Relaxed structures: Al0.8125Ga0.1875P/AlAs0.625P0.375 on Al0.8125Ga0.1875P(001)

Each layer is strained to the substrate's lattice, and an alloy is one quasirandom cell.

Bulk AlAs0.625P0.375, strained in its (001) plane (AlAs0.625P0.375), relaxed in r2SCAN+rVV10:
{"group": "Pm", "cell": {"a": 7.719, "b": 7.719, "c": 11.424, "beta": 90.0}, "sites": [["Al", "1a", 0.5004, 0, 0.571], ["Al", "1a", 0.506, 0, 0.06], ["Al", "1a", 0.9937, 0, 0.0585], ["Al", "1a", 0.9998, 0, 0.5644], ["Al", "1b", 0.5002, 0.5, 0.0561], ["Al", "1b", 0.5061, 0.5, 0.567], ["Al", "1b", 0.9939, 0.5, 0.5604], ["Al", "1b", 0.9998, 0.5, 0.0546], ["Al", "2c", 0.2507, 0.2502, 0.3115], ["Al", "2c", 0.2556, 0.2561, 0.8115], ["Al", "2c", 0.7445, 0.2503, 0.8154], ["Al", "2c", 0.7491, 0.2561, 0.3155], ["As", "1a", 0.2514, 0, 0.9354], ["As", "1a", 0.2526, 0, 0.4396], ["As", "1a", 0.7476, 0, 0.4394], ["As", "1b", 0.2524, 0.5, 0.4397], ["As", "2c", 0.5019, 0.252, 0.1855], ["As", "2c", 0.9979, 0.252, 0.1854], ["As", "2c", 0.9982, 0.252, 0.6897], ["P", "1a", 0.7483, 0, 0.9352], ["P", "1b", 0.2516, 0.5, 0.9355], ["P", "1b", 0.7476, 0.5, 0.4396], ["P", "1b", 0.7484, 0.5, 0.9354], ["P", "2c", 0.502, 0.2519, 0.6895]]}

A superlattice of the two layers (43 Al, 17 As, 5 Ga and 31 P atoms), relaxed in r2SCAN:
96
Lattice="7.7188 0 0 0 7.7188 0 0 0 33.5158" pbc="T T T"
Al 0 3.865 0.705
Ga 3.861 3.892 0.678
Al 0 7.714 0.714
Al 3.86 7.681 0.686
P 1.937 3.865 2.054
P 5.783 3.865 2.054
P 1.939 7.712 2.06
P 5.78 7.712 2.06
Al 1.939 1.932 3.412
Al 5.779 1.931 3.414
Al 1.931 5.786 3.423
Ga 5.785 5.785 3.426
P 0 1.931 4.767
P 3.859 1.929 4.782
P 0.001 5.788 4.783
P 3.857 5.79 4.786
Al 3.861 0.001 6.145
Al 7.718 0.003 6.137
Ga 3.86 3.86 6.142
Al 7.717 3.856 6.137
P 1.929 0 7.503
P 5.79 0.001 7.504
P 1.928 3.859 7.502
P 5.791 3.858 7.503
Al 1.931 1.931 8.864
Al 5.788 1.932 8.864
Al 1.931 5.787 8.863
Al 5.788 5.787 8.863
P 3.86 1.929 10.226
P 7.718 1.932 10.225
P 0 5.787 10.223
P 3.86 5.789 10.226
Al 3.859 0 11.589
Al 0.001 3.861 11.585
Ga 3.861 3.859 11.59
Al 0 7.718 11.583
P 1.928 0.002 12.946
P 5.791 0.003 12.945
P 5.792 3.856 12.95
P 1.928 3.858 12.951
Al 1.924 1.928 14.313
Al 5.794 1.927 14.315
Al 1.931 5.791 14.303
Ga 5.787 5.79 14.301
P 0 1.927 15.686
P 3.859 1.926 15.668
P 0.001 5.791 15.667
P 3.859 5.792 15.667
Al 3.861 0 17.034
Al 3.861 3.859 17.02
Al 7.717 3.871 17.035
Al 7.717 7.707 17.047
As 1.936 3.87 18.481
As 5.782 3.868 18.484
As 1.936 7.708 18.503
As 5.783 7.709 18.506
Al 1.93 1.94 19.933
Al 5.788 1.94 19.936
Al 1.969 5.778 19.97
Al 5.75 5.777 19.97
As 0.001 1.952 21.394
As 3.859 1.95 21.392
As 0 5.767 21.39
P 3.859 5.767 21.378
Al 3.859 3.908 22.838
Al 0 7.717 22.81
Al 3.859 7.669 22.758
Al 0 3.863 22.889
P 1.946 3.876 24.235
P 5.773 3.876 24.235
As 1.947 7.704 24.236
As 5.772 7.704 24.236
Al 1.976 1.974 25.623
Al 5.742 1.974 25.623
Al 1.932 5.747 25.669
Al 5.786 5.747 25.669
As 0 1.944 27.037
P 3.859 1.946 27.035
P 0 5.774 27.032
P 3.859 5.774 27.035
Al 3.859 3.861 28.414
Al 0 7.669 28.432
Al 3.859 7.718 28.384
Al 0 3.908 28.46
As 1.946 3.877 29.893
As 5.773 3.878 29.892
As 1.947 7.702 29.873
As 5.772 7.701 29.872
Al 1.929 1.926 31.315
Al 5.79 1.926 31.313
Al 1.984 5.793 31.37
Al 5.735 5.793 31.37
As 3.861 1.921 32.771
As 7.717 1.927 32.773
As 0 5.794 32.767
P 3.86 5.793 32.793
